Relaxed structures: Fm-3m ZrC(100) on P6222 NbSi2(0001)

9 cells of ZrC(100) on 5 of NbSi2(0001), with [001] along [11-20]; the film is strained by +1.7% and −2.1% in the plane and +0.3% along its normal. The learned potential PET-MAD placed the film on the substrate, for up to three pairs of terminations. DFT then relaxed up to 6 Å on each side of the interface, with the rest of the substrate held and the rest of the film rigid, and the same atoms of each slab alone.

The interface (45 C, 30 Nb, 60 Si and 45 Zr atoms), relaxed in r2SCAN+rVV10:
180
Lattice="4.7846 0 0 -2.3923 20.7177 0 0 0 35.84" pbc="T T F"
Si -0.061 1.371 6.55
Si 2.447 2.779 6.547
Si 2.331 5.514 6.55
Si 0.054 6.922 6.547
Si -0.061 9.658 6.55
Si 2.446 11.066 6.547
Si 2.331 13.801 6.55
Si 0.054 15.209 6.547
Si -0.061 17.945 6.55
Si 2.446 19.353 6.547
Nb 2.393 0.003 6.61
Nb 0.001 4.147 6.61
Nb 2.393 8.29 6.61
Nb 0.001 12.434 6.61
Nb 2.393 16.578 6.61
Si 3.638 0.658 8.731
Nb 1.192 2.074 8.745
Si 3.531 3.492 8.727
Si 1.246 4.801 8.731
Nb 3.585 6.218 8.745
Si 1.138 7.636 8.727
Si 3.638 8.945 8.731
Nb 1.192 10.361 8.745
Si -1.254 11.779 8.727
Si 1.246 13.088 8.731
Nb -1.2 14.505 8.745
Si 1.138 15.923 8.727
Si -1.146 17.232 8.731
Nb 1.192 18.649 8.745
Si -1.254 20.066 8.727
Si 1.147 0.657 10.914
Nb 3.589 2.074 10.912
Si 1.248 3.491 10.917
Si 3.54 4.801 10.914
Nb 1.196 6.218 10.912
Si 3.64 7.635 10.917
Si 1.147 8.944 10.914
Nb -1.196 10.361 10.912
Si 1.248 11.778 10.917
Si -1.245 13.088 10.914
Nb 1.196 14.505 10.912
Si -1.144 15.922 10.917
Si 1.147 17.231 10.914
Nb -1.196 18.648 10.912
Si 1.248 20.065 10.917
Nb 2.396 0.007 13.121
Si -0.023 1.302 13.126
Si 2.386 2.827 13.101
Nb 0.001 4.149 13.115
Si 2.403 5.47 13.1
Si 0.026 6.997 13.127
Nb 2.392 8.292 13.124
Si -0.014 9.601 13.144
Si 2.382 11.098 13.108
Nb 0 12.441 13.088
Si 2.406 13.74 13.063
Si -0.008 15.275 13.063
Nb 2.395 16.576 13.09
Si 0.013 17.918 13.106
Si 2.411 19.416 13.141
Si -1.298 11.827 15.237
Si 1.253 13.207 15.24
Nb -1.198 14.516 15.222
Si 1.137 15.82 15.244
Si -1.094 17.201 15.239
Nb 1.195 2.032 15.269
Si 3.521 3.443 15.288
Si 1.263 4.863 15.286
Nb 3.589 6.271 15.268
Nb 1.185 10.362 15.317
Nb 1.208 18.663 15.312
Si 3.643 0.702 15.443
Si 1.144 7.6 15.448
Si 3.644 8.972 15.373
Si -1.251 20.051 15.369
Si 1.238 3.422 17.306
Si 3.551 4.88 17.309
Si 1.184 11.942 17.285
Si 1.216 17.09 17.28
Nb -1.173 10.595 17.385
Nb -1.214 18.436 17.387
Si -1.192 13.181 17.549
Si -1.196 15.859 17.577
Nb 3.62 2.321 17.658
Nb 1.169 5.978 17.671
Nb 1.198 14.516 17.683
Si 1.314 0.647 18.133
Si 3.481 7.686 18.137
Si 1.222 9.678 18.197
Si 1.174 19.365 18.192
C 3.601 2.974 19.921
C 1.186 5.357 19.914
C -1.197 12.154 19.9
C 1.198 14.519 19.889
C -1.193 16.888 19.871
Zr 1.202 3.022 20.025
Zr 3.584 5.311 20.028
Zr 1.191 12.176 20.01
Zr -1.195 14.515 20.037
Zr 1.202 16.867 19.998
C 1.203 0.702 20.081
C 3.583 7.628 20.085
C 1.194 9.847 20.121
C 1.201 19.2 20.116
Zr 3.601 0.725 20.18
Zr 1.186 7.608 20.182
Zr 3.585 9.873 20.157
Zr -1.192 19.176 20.152
C 1.198 3.028 22.34
C 3.588 5.304 22.34
C 1.195 12.224 22.327
C -1.195 14.526 22.318
Zr 1.197 14.525 22.328
C 1.199 16.826 22.322
Zr 1.202 0.743 22.4
C 3.591 0.731 22.387
Zr 3.592 3.029 22.37
Zr 1.195 5.304 22.373
C 1.195 7.6 22.389
Zr 3.585 7.589 22.402
Zr 1.194 9.945 22.396
C 3.588 9.929 22.386
Zr -1.197 12.233 22.369
Zr -1.193 16.816 22.364
C -1.194 19.119 22.382
Zr 1.2 19.104 22.393
C 1.197 0.714 24.724
Zr 3.589 0.714 24.724
Zr 1.197 3.016 24.724
C 3.589 3.016 24.724
C 1.197 5.318 24.724
Zr 3.589 5.318 24.724
Zr 1.197 7.62 24.724
C 3.589 7.62 24.724
C 1.197 9.922 24.724
Zr 3.589 9.922 24.724
C -1.195 12.224 24.724
Zr 1.197 12.224 24.724
Zr -1.195 14.526 24.724
C 1.197 14.526 24.724
C -1.195 16.828 24.724
Zr 1.197 16.828 24.724
Zr -1.195 19.13 24.724
C 1.197 19.13 24.724
Zr 1.196 0.715 27.047
Zr 3.588 3.017 27.047
Zr 1.196 5.319 27.047
Zr 3.588 7.621 27.047
Zr 1.196 9.923 27.047
Zr -1.197 12.225 27.047
Zr 1.196 14.527 27.047
Zr -1.197 16.829 27.047
Zr 1.196 19.131 27.047
C 3.586 0.714 27.085
C 1.194 3.016 27.085
C 3.586 5.318 27.085
C 1.194 7.62 27.085
C 3.586 9.922 27.085
C 1.194 12.224 27.085
C -1.198 14.526 27.085
C 1.194 16.828 27.085
C -1.198 19.13 27.085
Zr 3.585 0.714 29.343
Zr 1.193 3.016 29.343
Zr 3.585 5.318 29.343
Zr 1.193 7.62 29.343
Zr 3.585 9.922 29.343
Zr 1.193 12.224 29.343
Zr -1.199 14.526 29.343
Zr 1.193 16.828 29.343
Zr -1.199 19.13 29.343
C 1.198 0.713 29.418
C 3.59 3.015 29.418
C 1.198 5.317 29.418
C 3.59 7.619 29.418
C 1.198 9.921 29.418
C -1.195 12.223 29.418
C 1.197 14.525 29.418
C -1.195 16.827 29.418
C 1.198 19.129 29.418

The strained slab of Fm-3m ZrC(100) alone (45 C and 45 Zr atoms), relaxed in r2SCAN+rVV10:
90
Lattice="4.7846 0 0 -2.3923 20.7177 0 0 0 22.4" pbc="T T F"
C 1.207 0.76 6.516
C 3.599 3.062 6.516
C 1.207 5.364 6.516
C 3.599 7.666 6.516
C 1.207 9.968 6.516
C -1.186 12.27 6.516
C 1.207 14.572 6.516
C -1.185 16.873 6.516
C 1.207 19.175 6.516
Zr 3.598 0.76 6.574
Zr 1.206 3.062 6.574
Zr 3.598 5.364 6.574
Zr 1.206 7.666 6.574
Zr 3.598 9.968 6.574
Zr 1.206 12.27 6.574
Zr -1.186 14.572 6.574
Zr 1.206 16.874 6.574
Zr -1.186 19.176 6.574
C 3.598 0.76 8.827
C 1.206 3.062 8.827
C 3.598 5.364 8.827
C 1.206 7.666 8.827
C 3.598 9.968 8.827
C 1.206 12.27 8.827
C -1.186 14.572 8.827
C 1.206 16.874 8.827
C -1.186 19.176 8.827
Zr 1.206 0.76 8.862
Zr 3.598 3.062 8.862
Zr 1.206 5.364 8.862
Zr 3.598 7.666 8.862
Zr 1.206 9.968 8.862
Zr -1.186 12.27 8.862
Zr 1.206 14.572 8.862
Zr -1.186 16.874 8.862
Zr 1.206 19.176 8.862
C 1.206 0.76 11.201
Zr 3.598 0.76 11.201
Zr 1.206 3.062 11.201
C 3.599 3.062 11.201
C 1.206 5.364 11.201
Zr 3.599 5.364 11.201
Zr 1.206 7.666 11.201
C 3.599 7.666 11.201
C 1.206 9.968 11.201
Zr 3.599 9.968 11.201
C -1.186 12.27 11.201
Zr 1.206 12.27 11.201
Zr -1.186 14.572 11.201
C 1.206 14.572 11.201
C -1.186 16.874 11.201
Zr 1.206 16.874 11.201
Zr -1.186 19.176 11.201
C 1.206 19.176 11.201
Zr 1.205 0.761 13.524
Zr 3.597 3.063 13.524
Zr 1.205 5.365 13.524
Zr 3.597 7.667 13.524
Zr 1.205 9.969 13.524
Zr -1.188 12.271 13.524
Zr 1.205 14.573 13.524
Zr -1.188 16.875 13.524
Zr 1.205 19.177 13.524
C 3.595 0.76 13.562
C 1.203 3.062 13.562
C 3.595 5.364 13.562
C 1.203 7.666 13.562
C 3.595 9.968 13.562
C 1.203 12.27 13.562
C -1.189 14.572 13.562
C 1.203 16.874 13.562
C -1.189 19.176 13.562
Zr 3.595 0.76 15.82
Zr 1.202 3.062 15.82
Zr 3.595 5.364 15.82
Zr 1.202 7.666 15.82
Zr 3.595 9.968 15.82
Zr 1.202 12.27 15.82
Zr -1.19 14.572 15.82
Zr 1.202 16.874 15.82
Zr -1.19 19.176 15.82
C 1.207 0.76 15.895
C 3.599 3.062 15.895
C 1.207 5.364 15.895
C 3.599 7.665 15.895
C 1.207 9.967 15.895
C -1.185 12.269 15.895
C 1.207 14.571 15.895
C -1.185 16.873 15.895
C 1.207 19.175 15.895
